Relaxed structures: amorphous As38Ge24Te38

A learned potential made each cell by melting and quenching, and DFT then relaxed it at 0 K.

A cell of the glass, with its volume free (As38Ge24Te38), relaxed in r2SCAN+rVV10:
100
Lattice="14.4447 0 0 0 14.4447 0 0 0 14.4447" pbc="T T T"
Ge 9.232 4.16 0.008
Ge 14.05 0.982 0.054
Ge 1.757 6.934 0.124
As 6.739 9.113 0.126
As 12.024 12.278 0.273
As 0.984 13.396 0.393
Te 3.497 1.512 0.537
Te 8.008 1.923 0.526
As 5.455 5.254 0.863
As 11.138 6.754 1.476
Ge 10.147 0.862 1.552
As 3.374 10.802 1.684
As 8.849 5.746 1.845
Te 10.359 9.202 2.01
Te 0.246 2.498 2.129
As 13.698 12.785 2.061
Ge 12.4 3.727 2.274
As 0.043 10.488 2.433
Te 9.053 13.061 2.377
As 4.62 8.868 2.594
Te 1.805 6.72 2.723
Ge 4.137 5.477 3.021
Te 4.272 12.594 3.339
As 4.163 2.963 3.382
As 12.417 5.964 3.445
As 10.809 2.31 3.462
Ge 12.285 10.081 3.461
As 8.933 3.948 3.582
Te 6.72 10.098 3.623
As 1.783 13.462 3.79
As 11.686 12.335 4.306
As 1.046 11.19 4.64
Ge 10.412 5.484 4.834
As 2.298 2.741 5.019
Ge 4.569 9.186 5.045
Te 6.041 2.815 5.163
Te 5.151 6.533 5.202
Te 8.842 7.482 5.325
As 2.936 0.394 5.578
As 12.836 9.109 5.655
Te 9.563 11.626 5.681
Te 13.397 0.465 5.767
As 13.416 11.582 5.996
Ge 10.492 9.268 6.323
Te 5.529 12.825 6.866
Te 9.401 0.785 6.993
Te 11.503 4.31 6.992
As 3.301 11.349 6.993
Te 3.797 3.201 7.129
Ge 1.139 0.367 7.243
As 6.545 10.502 7.615
Te 0.536 6.025 7.719
Ge 1.022 8.707 7.777
Ge 11.891 0.162 7.877
Ge 12.426 6.683 8.227
Ge 9.543 3.073 8.376
Te 1.266 2.63 8.534
Te 7.069 3.902 8.521
Te 1.315 12.482 8.458
Te 3.534 8.015 8.73
Ge 8.404 7.111 8.984
Te 10.262 9.101 8.954
As 4.507 10.508 9.041
Te 12.022 12.304 9.014
Ge 7.841 14.182 8.981
As 6.018 1.533 9.189
Te 8.475 11.473 9.202
As 12.655 1.964 9.348
Te 14.274 9.378 10.119
As 10.604 2.6 10.588
Te 6.629 8.268 10.591
As 13.81 0.322 10.766
Te 12.127 5.592 10.769
As 3.504 6.518 10.993
Te 3.289 13.679 11.02
Ge 9.596 6.517 11.134
Te 9.35 0.375 11.154
As 1.317 5.372 11.185
Te 4.195 3.17 11.568
Ge 14.173 7.236 11.556
Ge 11.921 13.29 11.56
As 6.441 1.6 11.66
As 5.828 13.603 11.734
Te 8.154 4.576 12.146
As 0.179 2.05 12.333
As 7.86 9.782 12.426
Te 3.243 10.334 12.4
Ge 2.532 1.249 12.515
Te 10.056 8.403 12.901
Ge 3.513 7.871 13.075
Te 14.084 11.923 13.081
As 1.363 4.734 13.644
As 5.788 7.062 13.576
Te 13.942 8.091 14.011
As 11.711 0.249 14.12
Te 11.819 3.923 14.136
Ge 3.707 3.983 14.088
Te 8.439 12.381 14.198
As 5.922 13.224 14.195
Ge 4.979 10.906 14.279

A cell of the glass, with its volume free (As38Ge24Te38), relaxed in r2SCAN+rVV10:
100
Lattice="14.5547 0 0 0 14.5547 0 0 0 14.5547" pbc="T T T"
Te 2.635 1.876 0.359
Te 13.616 4.358 0.378
Ge 14.425 6.797 0.934
Ge 6.601 12.745 0.958
Te 5.269 6.222 1.157
Te 6.396 2.211 1.315
As 1.41 13.018 1.365
As 9.469 5.115 1.527
Ge 8.232 0.023 1.731
Te 12.235 7.956 1.734
Te 2.721 10.054 1.735
Te 9.85 11.771 1.69
As 3.279 0.003 2.1
Ge 14.105 1.413 2.16
Ge 11.717 4.301 2.186
Ge 3.811 7.795 2.604
Te 11.384 1.761 2.834
As 13.203 10.145 2.815
Te 8.679 8.254 2.858
As 8.099 3.537 2.951
Te 5.753 11.353 3.004
Te 1.391 6.628 3.255
As 0.041 13.747 3.312
Ge 6.404 5.317 3.351
Ge 0.894 9.29 3.428
Ge 8.225 10.718 3.513
Te 0.799 2.782 4.085
As 1.97 0.435 4.27
Te 12.537 5.334 4.458
Te 4.423 4.201 4.623
As 7.337 7.113 4.806
Te 5.097 8.442 4.847
As 11.937 9.846 4.942
Te 6.58 0.652 5.207
Ge 11.53 3.027 5.202
As 10.291 13.318 5.219
Ge 8.563 11.639 5.764
Te 9.271 4.064 5.935
Te 1.273 10.075 5.87
As 12.338 12.111 5.917
As 13.645 8.684 6.406
Te 4.065 12.27 6.353
Ge 6.604 12.974 6.606
Ge 8.315 1.795 6.803
As 5.103 5.489 6.785
Te 12.487 1.381 6.951
As 3.1 6.968 7.061
As 10.173 0.157 7.304
Te 9.333 9.749 7.388
As 2.107 3.838 7.452
Ge 11.498 11.094 8.017
Te 0.508 12.96 8.16
As 4.491 3.66 8.27
Te 11.667 5.87 8.309
As 4.393 8.631 8.359
As 1.03 1.97 8.575
As 13.461 9.731 8.684
Te 7.735 6.381 8.846
As 3.116 12.848 8.78
As 3.435 0.8 8.861
As 7.347 2.68 8.889
As 1.877 5.856 8.886
As 7.448 13.216 8.906
Ge 6.071 0.651 9.398
Te 2.36 9.419 9.812
As 5.736 11.685 9.843
Te 11.121 12.899 9.845
Ge 5.371 6.959 9.906
Ge 12.438 7.808 9.887
Te 9.747 2.366 10.098
As 3.799 5.045 10.272
As 11.094 4.56 10.566
Te 7.665 9.977 10.653
Ge 0.024 13.568 10.669
Te 0.333 2.94 10.911
Ge 9.247 6.183 10.991
As 13.122 1.001 11.056
As 3.207 1.001 11.331
As 13.015 11.75 11.377
Te 13.909 6.365 11.513
Te 10.505 8.465 11.54
As 5.657 0.693 11.834
Ge 6.073 12.869 11.986
As 2.074 13.426 12.018
Te 6.358 3.921 12.13
Te 6.003 8.293 12.122
Ge 3.262 9.527 12.399
As 8.47 12.292 12.479
As 8.014 5.779 13.085
Te 3.011 6.828 13.079
Te 0.629 10.334 13.19
Ge 0.601 7.788 13.297
As 13.272 0.771 13.515
Te 9.25 0.212 13.692
Ge 7.843 2.465 13.695
Te 12.364 12.857 13.674
As 9.696 4.09 13.88
Ge 1.038 0.013 13.973
Te 4.54 12.237 13.975
As 7.986 10.98 14.492

A cell of the glass, with its volume free (As38Ge24Te38), relaxed in r2SCAN+rVV10:
100
Lattice="14.594 0 0 0 14.594 0 0 0 14.594" pbc="T T T"
As 5.436 2.138 0.047
As 1.702 4.503 0.038
Te 12.621 7.696 0.045
As 9.229 5.095 0.132
Ge 12.436 12.987 0.083
As 11.748 5.179 0.172
As 4.719 8.549 0.246
Ge 3.231 10.613 0.429
As 5.741 4.526 0.553
As 13.004 0.691 0.756
As 0.628 7.421 0.94
Ge 6.716 11.601 1.051
As 10.247 10.091 1.23
Ge 9.113 12.266 1.459
As 2.564 0.87 1.662
Ge 3.54 4.633 1.659
Te 0.978 9.957 1.709
Te 6.709 9.077 1.791
As 12.214 11.443 2
Te 4.411 12.436 1.952
Te 8.924 1.63 2.158
As 13.753 3.988 2.485
Te 0.216 14.451 2.481
Ge 11.321 0.556 2.56
As 11.427 4.805 2.615
Te 3.331 6.941 2.925
Ge 14.403 6.338 3.051
As 10.645 12.887 3.271
Te 3.243 2.71 3.388
As 12.092 7.075 3.477
Ge 12.25 1.539 4.622
As 1.646 5.783 4.597
As 14.116 3.084 4.75
Te 7.752 6.378 4.884
Te 13.846 9.633 4.958
Te 7.343 13.43 4.97
Te 2.385 13.154 5.063
Te 9.625 9.844 5.201
Te 9.977 2.69 5.356
Te 5.162 5.813 5.611
As 11.732 6.557 5.894
Te 5.426 9.687 5.917
Te 1.852 9.753 6.019
As 9.697 13.841 6.11
Ge 12.745 4.379 6.4
Ge 7.755 8.506 6.381
Te 12.94 14.329 6.445
Ge 1.312 7.193 6.606
As 13.52 7.91 6.943
As 6.327 11.946 6.889
Ge 4.197 13.174 6.974
Ge 0.924 14.174 7.013
Ge 10.036 11.587 7.115
As 4.754 0.956 7.177
Te 2.255 1.761 7.628
As 11.175 2.944 7.65
Te 0.221 4.366 7.968
Ge 5.88 5.283 8.045
Te 12.392 10.977 8.008
Te 7.531 3.279 8.221
As 9.643 4.847 8.199
Ge 3 7.111 8.519
Te 9.321 14.498 8.655
Te 8.545 8.299 8.881
As 3.367 11.978 8.928
Te 3.639 4.529 9.065
As 1.021 12.753 9.174
As 8.895 11.981 9.329
Te 5.589 0.749 9.634
Ge 6.513 6.866 9.833
Te 11.97 6.877 10.066
Te 0.555 9.884 10.071
Ge 14.098 5.464 10.191
Ge 11.26 11.725 10.213
Te 4.79 8.746 10.486
Ge 10.3 4.944 10.581
As 4.066 13.55 10.708
Te 1.431 7.193 10.77
As 1.79 14.56 10.793
Te 12.722 13.839 10.888
Te 11.568 2.724 11.17
As 6.554 4.771 11.408
Te 11.76 9.92 12.001
Te 13.927 3.736 12.131
Ge 8.664 5.564 12.372
As 3.01 4.449 12.498
Te 8.563 8.192 12.496
As 0.367 10.253 12.695
As 2.626 11.343 12.708
Ge 6.03 9.133 12.782
Ge 13.965 12.518 12.796
As 3.683 2.066 12.855
Te 7.485 1.909 12.971
Te 6.348 11.72 13.038
As 5.021 5.722 13.124
As 1.606 13.581 13.085
Ge 9.653 10.674 13.424
Te 9.99 13.511 13.831
As 1.628 2.023 14.275
As 9.586 2.616 14.414

A cell of the glass, with its volume free (As38Ge24Te38), relaxed in r2SCAN+rVV10:
100
Lattice="14.4355 0 0 0 14.4355 0 0 0 14.4355" pbc="T T T"
Te 8.647 13.939 0.111
As 2.702 8.255 0.163
Ge 1.02 13.798 0.177
Ge 13.193 5.723 0.398
Ge 1.37 10.353 0.565
As 5.122 8.79 0.693
As 13.394 9.637 0.662
As 13.176 13.548 1.143
Te 12.59 3.279 1.218
Te 4.392 2.453 1.605
Te 2.121 4.302 1.551
As 5.952 6.648 1.649
Te 2.916 13.746 1.999
Ge 8.463 10.819 2.214
Te 14.379 6.956 2.28
As 6.369 12.091 2.429
Te 7.012 1.171 2.506
As 1.848 11.456 2.746
Ge 3.861 5.811 2.773
Te 10.197 12.724 3.034
Te 5.007 9.893 3.06
As 14.078 12.45 3.178
Te 10.97 6.008 3.326
Te 13.064 10.06 3.287
As 8.636 4.769 3.498
As 9.638 2.512 3.985
Te 2.711 7.801 3.976
As 9.288 9.285 3.99
Ge 3.665 2.217 4.148
Te 1.059 2.355 4.092
As 11.925 3.173 4.842
Ge 6.758 0.255 4.867
Te 4.718 4.531 4.95
As 7.356 7.987 4.901
As 6.614 12.197 4.884
Te 12.303 0.601 5.025
Ge 8.935 11.489 5.012
As 0.426 0.173 5.469
As 8.33 5.825 5.757
Te 3.391 13.089 5.776
Te 0.466 5.51 5.898
As 10.682 6.575 5.931
As 4.677 0.931 6.032
Te 8.5 1.693 6.215
Ge 3.004 6.501 6.359
As 13.657 7.932 6.439
As 0.66 11.223 6.647
Te 12.551 10.806 6.694
As 1.461 8.861 6.987
Ge 7.545 8.91 7.202
Te 11.312 4.292 7.252
Te 8.996 11.073 7.592
Te 5.008 9.334 7.849
As 0.911 0.587 7.901
Ge 4.54 11.938 7.908
Ge 13.903 4.723 8.359
Te 11.242 0.207 8.597
Ge 0.903 12.668 8.668
Te 5.958 4.6 8.818
As 13.263 7.167 8.829
Te 9.11 7.458 8.874
Te 6.436 13.397 8.947
As 13.409 1.549 9.051
Ge 1.102 7.896 9.267
As 11.736 12.131 9.305
Te 3.297 1.851 9.628
Te 2.26 5.617 9.599
As 2.959 11.954 9.783
Ge 8.079 5.359 10.159
Te 9.283 2.959 10.314
Ge 4.287 13.971 10.404
Ge 4.589 6.645 10.614
As 13.844 12.207 10.575
Ge 5.292 3.084 10.85
Ge 12.012 8.085 10.951
Ge 13.672 0.179 11.096
Te 9.807 11.591 11.121
As 1.19 9.343 11.22
As 13.188 4.428 11.511
As 11.154 5.808 11.598
Ge 7.405 2.176 11.945
Te 5.139 10.391 11.923
Te 7.499 6.958 12.219
As 3.321 8.513 12.195
As 7.328 14.097 12.221
Te 11.536 0.578 12.523
As 14.044 8 12.509
Te 4.119 4.74 12.622
Te 1.052 1.388 12.837
As 4.878 14.309 12.816
As 0.323 5.644 12.919
As 1.83 11.966 13.148
Ge 13.013 2.602 13.23
Ge 10.248 11.933 13.635
As 4.276 12.08 13.829
As 12.733 11.78 13.933
Ge 6.317 5.387 13.958
Te 10.889 6.692 14.046
Te 7.866 3.313 14.268
Te 8.741 9.865 14.296

A cell of the glass, with its volume free (As38Ge24Te38), relaxed in r2SCAN+rVV10:
100
Lattice="14.2837 0 0 0 14.2837 0 0 0 14.2837" pbc="T T T"
Te 13.013 12.217 0.188
Ge 0.568 14.045 0.16
Ge 10.214 14.096 0.287
Te 8.635 2.019 0.487
Te 7.898 6.243 0.508
Te 2.488 10.392 0.542
Te 4.579 13.426 0.59
Ge 5.527 5.343 1.124
As 4.143 7.462 1.181
As 12.082 4.666 1.49
Ge 8.857 9.602 1.619
As 6.517 10.438 1.65
Te 12.751 8.516 1.833
As 13.592 2.705 1.99
Ge 1.192 8.779 2.093
As 2.087 6.477 2.184
Ge 4.96 1.59 2.285
Te 7.425 0.49 2.474
Te 11.636 0.908 2.541
As 1.386 13.903 2.481
Ge 3.188 12.056 2.585
Te 10.136 11.599 2.845
Ge 13.382 13.009 2.794
Ge 5.499 8.62 3.036
Te 6.3 4.078 3.278
As 12.701 6.231 3.386
As 9.286 8.17 3.648
Ge 12.884 10.607 3.647
As 10.279 5.833 3.79
Te 6.554 11.782 3.922
Te 2.026 3.592 4.212
As 7.122 7.269 4.398
Te 1.195 9.95 4.419
Te 4.4 0.566 4.749
Ge 1.783 0.996 4.709
Ge 9.867 -0.001 4.945
Ge 4.338 4.635 4.933
As 4.893 10.026 5.061
Ge 9.263 10.453 5.172
Te 12.708 3.271 5.291
Te 3.21 7.034 5.274
Te 11.883 9.5 5.838
Te 8.503 2.028 5.98
Te 13.786 13.268 5.988
Ge 11.902 0.865 6.144
As 6.739 8.885 6.28
Te 10.038 6.375 6.368
Te 5.932 4.748 7.071
Ge 5.088 7.22 7.101
Te 9.695 12.572 7.072
Ge 11.372 4.319 7.282
Te 0.64 5.566 7.362
As 12.174 11.658 7.435
As 3.576 12.996 7.481
As 0.911 1.911 7.639
As 5.844 14.069 7.592
As 2.528 3.763 7.998
Te 0.98 9.984 8.046
As 9.767 2.717 8.219
As 11.555 1.039 8.593
As 5.51 1.947 8.745
Ge 2.259 0.244 8.947
As 13 4.782 9.104
Ge 1.324 7.578 9.109
Te 12.155 8.217 9.103
Te 4.614 11.258 9.232
Te 3.954 7.624 9.438
As 13.528 2.368 9.475
As 9.604 7.788 9.597
As 6.752 12.739 9.564
As 8.921 10.191 9.815
As 7.528 1.575 10.192
Te 0.327 13.255 10.287
As 3.769 1.45 10.497
As 2.428 3.525 10.504
As 1.544 10.895 10.517
As 6.389 5.401 10.6
As 9.8 4.657 10.662
Te 11.185 11.252 10.655
As 9.697 13.465 10.866
Ge 13.92 7.19 11.018
As 6.278 14.146 11.552
As 7.76 3.597 11.697
Ge 4.225 4.83 11.674
As 9.796 6.887 11.857
Ge 8.131 10.557 12.13
Te 11.437 0.64 12.226
Te 14.255 9.559 12.177
Ge 7.359 6.923 12.34
Te 11.69 3.78 12.407
Te 2.683 6.816 12.501
Te 5.964 9.168 12.497
As 8.144 12.98 12.756
Te 2.598 13.628 12.875
Te 10.149 9.741 13.605
Te 5.107 3.334 13.708
As 13.033 5.843 13.824
As 13.804 1.977 13.959
Te 1.965 3.006 14.018
Ge 1.195 5.52 14.262

A cell of the glass, with its volume free (As38Ge24Te38), relaxed in r2SCAN+rVV10:
100
Lattice="14.45 0 0 0 14.45 0 0 0 14.45" pbc="T T T"
As 5.136 6.645 0.116
Te 11.915 5.246 0.285
As 7.896 11.809 0.505
Te 2.295 3.876 0.793
Te 13.385 9.086 0.772
As 10.215 10.98 0.802
As 5.813 8.89 0.949
Te 13.288 13.431 1.069
As 2.285 13.809 1.4
As 7.198 3.27 1.472
Te 4.865 13.962 1.544
Ge 9.019 1.595 1.563
Te 0.389 2.081 1.576
Ge 2.364 11.318 1.938
Ge 10.658 13.131 1.937
Ge 12.841 3.679 2.125
Ge 5.166 1.998 2.442
Te 1.96 7.555 2.366
Ge 4.971 5.828 2.458
Ge 9.689 9.6 2.788
As 7.365 5.335 2.948
Ge 0.542 9.857 2.903
Te 8.039 14.149 3.048
Te 11.127 1.891 3.08
As 3.584 3.807 3.05
As 11.148 7.589 3.118
Te 7.24 8.798 3.19
As 13.421 12.101 3.418
As 4.119 7.739 3.876
Te 13.727 5.303 3.964
As 12.379 9.413 4.234
Te 3.449 11.143 4.291
As 11.208 12.773 4.397
Te 6.456 1.428 4.632
As 9.994 4.643 4.705
Te 2.321 14.325 4.947
As 10.287 10.601 5
As 13.35 1.025 5.146
As 6.492 4.432 5.138
As 9.867 7.11 5.199
As 14.399 13.242 5.379
As 1.008 2.123 5.798
As 12.177 4.421 5.898
Te 2.805 6.534 5.857
Te 13.555 8.2 6.2
As 8.495 3.708 6.434
As 6.392 6.631 6.375
Te 6.316 10.417 6.352
As 11.584 6.629 6.938
Te 8.627 13.688 6.911
As 11.716 1.431 7.005
As 4.277 3.56 7.747
As 8.324 5.867 7.732
As 4.476 6.077 7.855
As 11.066 13.62 7.882
As 0.95 1.29 8.11
Te 8.337 9.392 8.096
Te 5.076 12.276 8.062
Te 0.597 5.411 8.193
Te 1.339 11.295 8.178
As 1.109 8.707 8.694
As 13.234 2.253 8.777
Ge 2.088 3.355 8.911
Ge 7.346 13.17 9.122
Te 11.667 9.218 9.268
Ge 5.621 3.265 9.789
Te 3.73 0.182 9.908
Te 9.186 2.165 10.007
Te 7.248 5.315 10.079
Ge 8.243 10.996 10.148
Ge 6.407 0.874 10.225
As 10.373 14.265 10.189
Te 3.196 8.564 10.321
Ge 2.996 11.224 10.266
Ge 12.65 0.616 10.51
Ge 13.89 6.17 10.454
Te 13.396 12.534 10.52
Te 11.431 5.318 10.65
As 13.902 8.665 10.575
Ge 10.38 10.197 11.333
As 1.966 2.978 11.356
Te 6.158 10.242 11.557
Ge 4.301 13.048 12.033
Te 4.387 3.616 12.084
Te 1.057 5.314 12.269
Ge 1.272 11.379 12.417
As 11.671 12.015 12.524
Ge 9.441 2.564 12.638
Ge 11.645 3.678 12.682
Te 13.371 1.709 12.755
Te 6.232 0.612 12.896
Te 9.508 8.245 12.863
As 8.281 13.33 12.985
Te 1.898 13.916 13.201
Te 7.685 4.363 13.575
Ge 7.47 9.687 13.723
Ge 13.624 11.249 13.875
As 9.894 0.496 13.977
Te 3.297 10.337 14.055
Ge 2.726 7.609 14.174
